Relaxed structures from a DFT study of these cases:
- Mg on Ru's site in RuAl (Pm-3m)
- Mg on Al's site in RuAl (Pm-3m)

They can include metastable forms and reference structures, such as a clean host or a free molecule. Learned potentials proposed many of the starting structures, and made any amorphous part.

A periodic cell (Al108MgRu107), relaxed in r2SCAN:
216
Lattice="8.9509 8.9509 8.9509 -8.9509 8.9509 -8.9509 -8.9509 -8.9509 8.9509" pbc="T T T"
Al -7.372 7.372 -7.372
Ru -8.951 5.958 -5.958
Ru -5.958 8.951 -5.958
Ru -5.939 5.939 -5.939
Al -10.439 4.468 -4.468
Al -7.463 4.468 -4.468
Al -4.475 4.475 -4.475
Al -7.463 7.463 -4.483
Al -4.468 7.463 -4.468
Al -4.468 10.439 -4.468
Ru -11.934 2.981 -2.981
Ru -8.951 2.979 -2.979
Ru -5.968 2.981 -2.981
Ru -3.012 3.012 -3.012
Ru -8.951 5.969 -2.981
Ru -5.97 5.97 -2.983
Ru -2.981 5.968 -2.981
Ru -5.969 8.951 -2.981
Ru -2.979 8.951 -2.979
Ru -2.981 11.934 -2.981
Al -1.579 1.579 -1.579
Al -13.434 1.488 -1.488
Al -10.443 1.488 -1.488
Al -7.458 1.488 -1.488
Al -4.468 1.488 -1.488
Al -10.443 4.475 -1.493
Al -7.458 4.475 -1.493
Al -4.483 4.483 -1.488
Al -1.488 4.468 -1.488
Al -7.463 7.463 -1.493
Al -4.475 7.458 -1.493
Al -1.488 7.458 -1.488
Al -4.475 10.443 -1.493
Al -1.488 10.443 -1.488
Al -1.488 13.434 -1.488
Ru -14.993 0 0
Ru -11.937 0 0
Ru -8.951 0 0
Ru -5.965 0 0
Ru -2.909 0 0
Mg 0 0 0
Ru 0 2.909 0
Ru -11.932 2.982 0
Ru -8.951 2.987 0
Ru -5.97 2.982 0
Ru -2.993 2.993 0
Ru -8.951 5.964 0
Ru -5.972 5.972 0
Ru -2.982 5.97 0
Ru 0 5.965 0
Ru -5.964 8.951 0
Ru -2.987 8.951 0
Ru 0 8.951 0
Ru -2.982 11.932 0
Ru 0 11.937 0
Ru 0 14.993 0
Al -13.434 -1.488 1.488
Al -10.443 -1.488 1.488
Al -7.458 -1.488 1.488
Al -4.468 -1.488 1.488
Al -13.434 1.488 1.488
Al -10.443 1.488 1.488
Al -7.458 1.488 1.488
Al -4.468 1.488 1.488
Al -10.443 4.475 1.493
Al -7.458 4.475 1.493
Al -4.483 4.483 1.488
Al -1.488 4.468 1.488
Al 1.488 4.468 1.488
Al -7.463 7.463 1.493
Al -4.475 7.458 1.493
Al -1.488 7.458 1.488
Al 1.488 7.458 1.488
Al -4.475 10.443 1.493
Al -1.488 10.443 1.488
Al 1.488 10.443 1.488
Al -1.488 13.434 1.488
Al 1.488 13.434 1.488
Al -1.579 -1.579 1.579
Al -1.579 1.579 1.579
Al 1.579 1.579 1.579
Ru 0 0 2.909
Ru -11.934 -2.981 2.981
Ru -8.951 -2.979 2.979
Ru -5.968 -2.981 2.981
Ru -3.012 -3.012 3.012
Ru -11.932 0 2.982
Ru -8.951 0 2.987
Ru -5.97 0 2.982
Ru -2.993 0 2.993
Ru -11.934 2.981 2.981
Ru -8.951 2.979 2.979
Ru -5.968 2.981 2.981
Ru -3.012 3.012 3.012
Ru 0 2.993 2.993
Ru 3.012 3.012 3.012
Ru -8.951 5.969 2.981
Ru -5.97 5.97 2.983
Ru -2.981 5.968 2.981
Ru 0 5.97 2.982
Ru 2.981 5.968 2.981
Ru -5.969 8.951 2.981
Ru -2.979 8.951 2.979
Ru 0 8.951 2.987
Ru 2.979 8.951 2.979
Ru -2.981 11.934 2.981
Ru 0 11.932 2.982
Ru 2.981 11.934 2.981
Al -10.439 -4.468 4.468
Al -7.463 -4.468 4.468
Al -4.475 -4.475 4.475
Al -10.443 -1.493 4.475
Al -7.458 -1.493 4.475
Al -4.483 -1.488 4.483
Al -1.488 -1.488 4.468
Al -10.443 1.493 4.475
Al -7.458 1.493 4.475
Al -4.483 1.488 4.483
Al -1.488 1.488 4.468
Al 1.488 1.488 4.468
Al -10.439 4.468 4.468
Al -7.463 4.468 4.468
Al -4.475 4.475 4.475
Al -1.488 4.483 4.483
Al 1.488 4.483 4.483
Al 4.475 4.475 4.475
Al -7.463 7.463 4.483
Al -4.468 7.463 4.468
Al -1.493 7.458 4.475
Al 1.493 7.458 4.475
Al 4.468 7.463 4.468
Al -4.468 10.439 4.468
Al -1.493 10.443 4.475
Al 1.493 10.443 4.475
Al 4.468 10.439 4.468
Ru -5.939 -5.939 5.939
Ru -5.939 5.939 5.939
Ru 5.939 5.939 5.939
Ru -8.951 -5.958 5.958
Ru -8.951 -2.981 5.969
Ru -5.97 -2.983 5.97
Ru -2.981 -2.981 5.968
Ru -8.951 0 5.964
Ru -5.972 0 5.972
Ru -2.982 0 5.97
Ru 0 0 5.965
Ru -8.951 2.981 5.969
Ru -5.97 2.983 5.97
Ru -2.981 2.981 5.968
Ru 0 2.982 5.97
Ru 2.981 2.981 5.968
Ru -8.951 5.958 5.958
Ru -2.983 5.97 5.97
Ru 0 5.972 5.972
Ru 2.983 5.97 5.97
Ru -5.958 8.951 5.958
Ru -2.981 8.951 5.969
Ru 0 8.951 5.964
Ru 2.981 8.951 5.969
Ru 5.958 8.951 5.958
Al -7.372 -7.372 7.372
Al -7.372 7.372 7.372
Al 7.372 7.372 7.372
Al -7.463 -4.483 7.463
Al -4.468 -4.468 7.463
Al -7.463 -1.493 7.463
Al -4.475 -1.493 7.458
Al -1.488 -1.488 7.458
Al -7.463 1.493 7.463
Al -4.475 1.493 7.458
Al -1.488 1.488 7.458
Al 1.488 1.488 7.458
Al -7.463 4.483 7.463
Al -4.468 4.468 7.463
Al -1.493 4.475 7.458
Al 1.493 4.475 7.458
Al 4.468 4.468 7.463
Al -4.483 7.463 7.463
Al -1.493 7.463 7.463
Al 1.493 7.463 7.463
Al 4.483 7.463 7.463
Ru -5.958 -5.958 8.951
Ru -5.969 -2.981 8.951
Ru -2.979 -2.979 8.951
Ru -5.964 0 8.951
Ru -2.987 0 8.951
Ru 0 0 8.951
Ru -5.969 2.981 8.951
Ru -2.979 2.979 8.951
Ru 0 2.987 8.951
Ru 2.979 2.979 8.951
Ru -5.958 5.958 8.951
Ru -2.981 5.969 8.951
Ru 0 5.964 8.951
Ru 2.981 5.969 8.951
Ru 5.958 5.958 8.951
Al -4.468 -4.468 10.439
Al -4.475 -1.493 10.443
Al -1.488 -1.488 10.443
Al -4.475 1.493 10.443
Al -1.488 1.488 10.443
Al 1.488 1.488 10.443
Al -4.468 4.468 10.439
Al -1.493 4.475 10.443
Al 1.493 4.475 10.443
Al 4.468 4.468 10.439
Ru -2.981 -2.981 11.934
Ru -2.982 0 11.932
Ru 0 0 11.937
Ru -2.981 2.981 11.934
Ru 0 2.982 11.932
Ru 2.981 2.981 11.934
Al -1.488 -1.488 13.434
Al -1.488 1.488 13.434
Al 1.488 1.488 13.434
Ru 0 0 14.993

A periodic cell (Al107MgRu108), relaxed in r2SCAN:
216
Lattice="8.9509 8.9509 8.9509 -8.9509 8.9509 -8.9509 -8.9509 -8.9509 8.9509" pbc="T T T"
Al -7.459 7.474 -7.459
Ru -5.939 8.923 -5.939
Al -10.442 4.476 -4.476
Al -7.459 4.475 -4.475
Al -4.476 4.476 -4.476
Al -7.459 7.451 -4.468
Al -4.469 7.452 -4.469
Al -4.468 10.443 -4.468
Ru -8.951 2.984 -2.984
Ru -5.967 2.984 -2.984
Ru -8.951 5.965 -2.981
Ru -5.967 5.965 -2.981
Ru -2.984 5.967 -2.984
Ru -5.968 8.952 -2.981
Ru -2.981 8.95 -2.981
Ru -2.981 11.935 -2.981
Al -10.442 1.492 -1.492
Al -7.459 1.492 -1.492
Al -4.476 1.492 -1.492
Al -10.443 4.475 -1.491
Al -7.459 4.474 -1.491
Al -4.475 4.475 -1.491
Al -1.499 4.482 -1.499
Al -7.459 7.458 -1.491
Al -4.476 7.46 -1.492
Al -1.491 7.459 -1.491
Al -4.475 10.443 -1.491
Al -1.491 10.443 -1.491
Al -1.491 13.427 -1.491
Ru -11.932 0.001 0.001
Ru -8.951 0 0
Ru -5.967 0 0
Ru -2.986 0.001 0.001
Ru -11.932 2.983 0.001
Ru -8.951 2.983 0
Ru -5.967 2.983 0
Ru -2.986 2.983 0.001
Ru -0.028 3.012 -0.028
Ru -8.951 5.967 0
Ru -5.967 5.967 0
Ru -2.986 5.97 0
Ru 0.001 5.97 0.001
Ru -5.968 8.951 0
Ru -2.984 8.951 0
Ru 0 8.951 0
Ru -2.984 11.935 0
Ru 0 11.935 0
Ru 0.001 14.915 0.001
Al -10.442 -1.492 1.492
Al -7.459 -1.492 1.492
Al -4.476 -1.492 1.492
Al -13.441 1.492 1.492
Al -10.442 1.492 1.492
Al -7.459 1.492 1.492
Al -4.477 1.492 1.492
Al -1.477 1.492 1.492
Mg 1.492 1.492 1.492
Al -10.442 4.476 1.492
Al -7.459 4.476 1.492
Al -4.476 4.476 1.492
Al -1.5 4.483 1.492
Al 1.492 4.46 1.492
Al -7.459 7.459 1.492
Al -4.477 7.46 1.492
Al -1.492 7.46 1.492
Al 1.492 7.46 1.492
Al -4.475 10.443 1.492
Al -1.492 10.443 1.492
Al 1.492 10.443 1.492
Al -1.492 13.426 1.492
Al 1.492 13.425 1.492
Ru -8.951 -2.984 2.984
Ru -5.967 -2.984 2.984
Ru -11.932 0.001 2.983
Ru -8.951 0 2.983
Ru -5.967 0 2.983
Ru -2.986 0.001 2.983
Ru -0.028 -0.028 3.012
Ru -11.932 2.983 2.983
Ru -8.951 2.983 2.983
Ru -5.967 2.983 2.983
Ru -2.986 2.983 2.983
Ru -0.028 3.012 3.012
Ru 3.012 3.012 3.012
Ru -8.951 5.967 2.984
Ru -5.967 5.967 2.984
Ru -2.986 5.97 2.984
Ru 0.001 5.97 2.983
Ru 2.983 5.97 2.983
Ru -5.968 8.951 2.984
Ru -2.984 8.951 2.984
Ru 0 8.951 2.983
Ru 2.983 8.951 2.983
Ru -2.984 11.935 2.984
Ru 0 11.935 2.983
Ru 2.983 11.935 2.983
Ru 0.001 14.915 2.983
Ru 2.983 14.915 2.983
Al -10.442 -4.476 4.476
Al -7.459 -4.475 4.475
Al -4.476 -4.476 4.476
Al -10.443 -1.491 4.475
Al -7.459 -1.491 4.474
Al -4.475 -1.491 4.475
Al -1.499 -1.499 4.482
Al -10.442 1.492 4.476
Al -7.459 1.492 4.476
Al -4.476 1.492 4.476
Al -1.5 1.492 4.483
Al 1.492 1.492 4.46
Al -10.443 4.475 4.475
Al -7.459 4.474 4.474
Al -4.475 4.475 4.475
Al -1.499 4.482 4.482
Al 1.492 4.483 4.483
Al 4.482 4.482 4.482
Al -7.459 7.458 4.475
Al -4.476 7.46 4.476
Al -1.491 7.459 4.475
Al 1.492 7.46 4.476
Al 4.475 7.459 4.475
Al -4.475 10.443 4.475
Al -1.491 10.443 4.474
Al 1.492 10.443 4.476
Al 4.474 10.443 4.474
Ru -8.951 -2.981 5.965
Ru -5.967 -2.981 5.965
Ru -2.984 -2.984 5.967
Ru -8.951 0 5.967
Ru -5.967 0 5.967
Ru -2.986 0 5.97
Ru 0.001 0.001 5.97
Ru -8.951 2.984 5.967
Ru -5.967 2.984 5.967
Ru -2.986 2.984 5.97
Ru 0.001 2.983 5.97
Ru 2.983 2.983 5.97
Ru -8.951 5.965 5.965
Ru -5.967 5.965 5.965
Ru -2.984 5.967 5.967
Ru 0 5.97 5.97
Ru 2.984 5.97 5.97
Ru 5.967 5.967 5.967
Ru -5.968 8.952 5.965
Ru -2.981 8.95 5.965
Ru 0 8.951 5.967
Ru 2.984 8.951 5.967
Ru 5.965 8.95 5.965
Ru -2.981 11.935 5.965
Ru 5.965 11.935 5.965
Al -7.459 -7.459 7.474
Al -7.459 -4.468 7.451
Al -4.469 -4.469 7.452
Al -7.459 -1.491 7.458
Al -4.476 -1.492 7.46
Al -1.491 -1.491 7.459
Al -7.459 1.492 7.459
Al -4.477 1.492 7.46
Al -1.492 1.492 7.46
Al 1.492 1.492 7.46
Al -7.459 4.475 7.458
Al -4.476 4.476 7.46
Al -1.491 4.475 7.459
Al 1.492 4.476 7.46
Al 4.475 4.475 7.459
Al -7.459 7.451 7.451
Al -4.469 7.452 7.452
Al -1.492 7.46 7.46
Al 1.492 7.46 7.46
Al 4.476 7.46 7.46
Al 7.452 7.452 7.452
Al -4.468 10.443 7.451
Al 7.451 10.443 7.451
Ru -5.939 -5.939 8.923
Ru -5.939 8.923 8.923
Ru 8.923 8.923 8.923
Ru -5.968 -2.981 8.952
Ru -2.981 -2.981 8.95
Ru -5.968 0 8.951
Ru -2.984 0 8.951
Ru 0 0 8.951
Ru -5.968 2.984 8.951
Ru -2.984 2.984 8.951
Ru 0 2.983 8.951
Ru 2.983 2.983 8.951
Ru -5.968 5.965 8.952
Ru -2.981 5.965 8.95
Ru 0 5.967 8.951
Ru 2.984 5.967 8.951
Ru 5.965 5.965 8.95
Al -4.468 -4.468 10.443
Al -4.475 -1.491 10.443
Al -1.491 -1.491 10.443
Al -4.475 1.492 10.443
Al -1.492 1.492 10.443
Al 1.492 1.492 10.443
Al -4.475 4.475 10.443
Al -1.491 4.474 10.443
Al 1.492 4.476 10.443
Al 4.474 4.474 10.443
Al -4.468 7.451 10.443
Al 7.451 7.451 10.443
Ru -2.981 -2.981 11.935
Ru -2.984 0 11.935
Ru 0 0 11.935
Ru -2.984 2.984 11.935
Ru 0 2.983 11.935
Ru 2.983 2.983 11.935
Ru -2.981 5.965 11.935
Ru 5.965 5.965 11.935
Al -1.491 -1.491 13.427
Al -1.492 1.492 13.426
Al 1.492 1.492 13.425
Ru 0.001 0.001 14.915
Ru 0.001 2.983 14.915
Ru 2.983 2.983 14.915
